Relaxed surfaces of AgO (P42/m)

Miller indices refer to the conventional cell with roughly a = 6.0 Å, c = 6.0 Å. A slab's termination, or an adsorbate's site, needn't be the most stable one. Unless it was free, the lattice is the bulk crystal's, which may come from another functional.

A (121) slab (40 Ag and 40 O atoms), relaxed in r2SCAN:
80
Lattice="8.4753 0 0 -0.0973 10.3995 0 0 0 26.2217" pbc="T T F"
O 4.531 7.607 7.52
O 8.416 2.685 7.647
Ag 1.296 1.087 7.799
Ag 3.157 6.107 7.88
O 2.426 9.774 7.945
Ag 6.568 1.845 8.098
O 6.304 5.012 8.248
Ag 6.36 7.074 8.249
Ag 4.427 9.543 8.196
Ag 8.373 4.622 8.298
O 6.466 9.124 8.44
Ag 1.209 8.135 8.463
O 1.959 4.516 8.683
Ag 3.302 2.754 8.787
O 4.719 1.073 8.894
O 8.256 6.632 8.906
O 0.289 0.442 9.861
Ag 5.365 4.4 10.124
O 3.957 5.997 10.196
Ag 7.309 9.373 10.331
O 6.579 2.677 10.405
Ag 0.161 2.463 10.596
Ag 2.134 5.222 10.645
Ag 2.112 0.019 10.733
O 1.902 8.368 10.703
Ag 3.989 7.994 10.826
O 2.247 2.063 10.885
Ag 5.326 1.126 10.967
Ag 7.415 6.105 11.194
O 6.069 7.877 11.186
O 0.37 4.418 11.354
O 3.864 10.031 11.567
O 4.534 3.868 12.128
O 7.99 9.411 12.337
O 2.244 5.936 12.571
Ag 0.944 7.732 12.571
Ag 3.126 2.416 12.773
O 6.042 1.39 12.928
Ag 4.36 5.876 13.025
Ag 6.284 3.433 13.111
Ag 6.235 8.633 13.111
Ag 8.207 0.99 13.197
O 6.525 5.477 13.294
Ag 0.966 4.451 13.449
O 1.847 0.93 13.651
Ag 3.05 9.534 13.651
O 4.48 7.855 13.885
O 8.033 2.998 14.094
O 0.13 7.235 14.655
O 3.722 2.448 14.867
Ag 5.152 0.762 15.027
O 6.401 9.389 15.036
O 1.844 4.803 15.336
Ag 7.241 5.74 15.255
Ag 0.005 9.272 15.396
Ag 1.98 6.847 15.489
O 2.092 8.898 15.518
Ag 1.958 1.645 15.577
Ag 3.931 4.404 15.626
O 5.988 4.189 15.816
Ag 5.16 7.893 15.891
O 0.135 0.869 16.025
Ag 7.202 2.466 16.098
O 3.803 6.424 16.361
O 4.311 0.234 17.316
O 7.848 5.794 17.327
Ag 0.79 4.112 17.435
O 2.133 2.35 17.539
O 6.004 8.142 17.781
Ag 2.785 9.131 17.758
Ag 4.194 2.244 17.924
O 6.263 1.854 17.974
Ag 8.043 7.722 18.026
Ag 6.11 10.192 17.973
Ag 5.999 5.021 18.124
Ag 0.934 0.759 18.341
O 1.568 7.492 18.276
Ag 2.795 5.779 18.423
O 4.151 4.181 18.575
O 7.938 9.658 18.702

A (101) slab (24 Ag and 24 O atoms), relaxed in r2SCAN:
48
Lattice="6.0273 0 0 0 8.4753 0 0 0 26.7147" pbc="T T F"
Ag 4.7 6.229 7.376
O 4.263 4.183 7.508
O 4.883 8.273 7.566
Ag 3.3 1.119 8.039
Ag 0.03 3.32 8.124
O 1.945 2.597 8.747
O 1.034 6.762 9.037
Ag 3.043 4.291 9.113
Ag 6.017 0.025 9.186
O 5.107 1.79 9.521
O 4.008 5.97 9.672
Ag 2.65 7.421 10.207
Ag 5.995 5.29 10.254
O 1.908 4.401 10.831
O 1.152 0.265 10.856
Ag 1.534 2.324 10.94
Ag 4.543 1.834 11.494
O 4.928 3.904 11.649
O 4.049 8.215 11.58
Ag 3.272 5.198 12.302
Ag 5.986 7.339 12.316
O 1.16 2.47 13.054
O 1.919 6.643 13.137
Ag 0 4.14 13.357
Ag 3.014 8.378 13.357
O 4.108 1.638 13.578
O 4.867 5.811 13.661
Ag 0.041 0.941 14.398
Ag 2.755 3.083 14.413
O 1.978 0.066 15.135
O 1.099 4.377 15.066
Ag 1.484 6.447 15.221
Ag 4.493 5.957 15.774
O 4.119 3.879 15.884
O 4.876 8.016 15.859
Ag 3.377 0.86 16.508
Ag 0.032 2.99 16.461
O 2.02 2.311 17.042
O 0.921 6.491 17.194
Ag 0.01 8.256 17.528
Ag 2.985 3.99 17.602
O 4.993 1.519 17.678
O 4.082 5.683 17.968
Ag 5.998 4.96 18.591
Ag 2.727 7.162 18.675
O 1.144 0.008 19.149
O 1.764 4.098 19.207
Ag 1.328 2.052 19.339

A (100) slab (32 Ag and 32 O atoms), relaxed in r2SCAN:
64
Lattice="8.4753 0 0 -0.0973 8.4748 0 0 0 26.4545" pbc="T T F"
O 2.894 0.012 7.458
Ag 2.209 6.515 7.609
O 1.679 4.527 7.673
Ag 3.211 3.329 8.079
Ag 1.382 1.092 8.198
Ag 4.563 0.192 8.549
O 4.817 2.189 8.47
Ag 8.399 4.297 8.597
O 8.37 6.348 8.617
O 6.414 4.431 8.864
O 4.353 6.646 8.886
Ag 6.372 6.454 9.036
O 0.024 2.31 9.104
O 6.379 8.469 9.114
Ag 5.349 3.285 10.137
Ag 0.887 7.496 10.105
Ag 3.147 5.446 10.264
Ag 7.36 1.194 10.513
Ag 1.919 2.593 10.497
O 2.026 0.285 11.431
O 4.035 2.289 11.361
O 8.118 6.52 11.607
Ag 4.093 0.218 11.713
O 6.089 4.403 11.656
Ag 8.158 4.487 11.76
O 1.803 4.616 11.928
O 6.181 0.392 12.121
O 8.133 2.371 12.102
O 3.842 6.683 12.206
Ag 2.01 6.356 13.12
Ag 1.135 1.097 13.193
Ag 3.204 3.178 13.152
Ag 6.368 2.118 13.334
Ag 5.174 5.296 13.303
Ag 7.243 7.377 13.262
O 4.536 1.792 14.249
O 2.197 8.083 14.333
O 0.245 6.103 14.352
O 6.575 3.859 14.527
Ag 0.22 3.988 14.695
Ag 4.285 8.257 14.742
O 0.26 1.955 14.848
O 2.289 4.072 14.798
O 6.352 8.19 15.024
O 4.343 6.186 15.093
Ag 1.018 7.281 15.941
Ag 6.459 5.882 15.958
Ag 5.231 3.029 16.19
Ag 7.491 0.978 16.35
Ag 3.029 5.19 16.318
O 1.999 0.006 17.34
Ag 2.006 2.021 17.418
O 8.354 6.165 17.351
O 4.025 1.829 17.568
O 1.964 4.043 17.591
O 0.008 2.127 17.837
Ag -0.021 4.178 17.857
Ag 3.816 8.282 17.906
O 3.561 6.285 17.985
Ag 6.996 7.382 18.257
Ag 5.167 5.145 18.376
Ag 6.169 1.96 18.845
O 6.699 3.948 18.781
O 5.485 8.463 18.996

A (120) slab (32 Ag and 32 O atoms), relaxed in r2SCAN with the first 30 atoms held:
64
Lattice="5.9585 0 0 0 13.4773 0 0 0 24.7606" pbc="T T F"
O 1.602 5.496 10.348
O 4.356 5.496 10.348
Ag 2.979 7.16 10.695
O 1.377 13.004 10.716
O 4.581 13.004 10.716
Ag 2.979 4.043 10.822
Ag 1.49 10.782 10.822
Ag 4.469 10.782 10.822
Ag 2.979 0.926 10.949
O 1.377 8.56 10.927
O 4.581 8.56 10.927
O 1.602 2.59 11.296
O 4.356 2.59 11.296
Ag 0 5.264 11.748
Ag 0 0 12.17
Ag 0 8.213 12.591
O 1.602 10.887 13.044
O 4.356 10.887 13.044
O 1.377 4.917 13.412
O 4.581 4.917 13.412
Ag 2.979 12.551 13.391
Ag 1.49 2.695 13.517
Ag 4.469 2.695 13.517
Ag 2.979 9.434 13.517
O 1.377 0.474 13.623
O 4.581 0.474 13.623
Ag 2.979 6.317 13.644
O 1.602 7.981 13.991
O 4.356 7.981 13.991
Ag 0 10.655 14.444
Ag 0 9.872 7.37
O 1.663 0.293 7.893
O 4.295 0.293 7.893
Ag 2.979 1.91 8.135
Ag 1.526 5.426 8.071
Ag 4.432 5.426 8.071
O 1.456 7.595 8.087
O 4.502 7.595 8.087
Ag 2.979 12.248 8.202
Ag 2.979 9.021 8.297
O 1.526 3.322 8.367
O 4.432 3.322 8.367
O 1.69 10.676 8.552
O 4.269 10.676 8.552
Ag 0 13.427 9.116
Ag 0 8.015 9.471
Ag 0 2.881 9.776
Ag 0 5.458 14.864
Ag 0 0.165 15.268
O 1.694 2.808 15.814
O 4.264 2.808 15.814
Ag 2.979 4.445 16.039
O 1.485 10.166 16.085
O 4.474 10.166 16.085
Ag 2.979 1.219 16.264
O 1.46 5.866 16.254
O 4.498 5.866 16.254
Ag 1.516 8.027 16.286
Ag 4.443 8.027 16.286
Ag 2.979 11.561 16.298
O 1.626 13.136 16.598
O 4.333 13.136 16.598
Ag 0 3.615 16.967
Ag 0 11.534 17.211
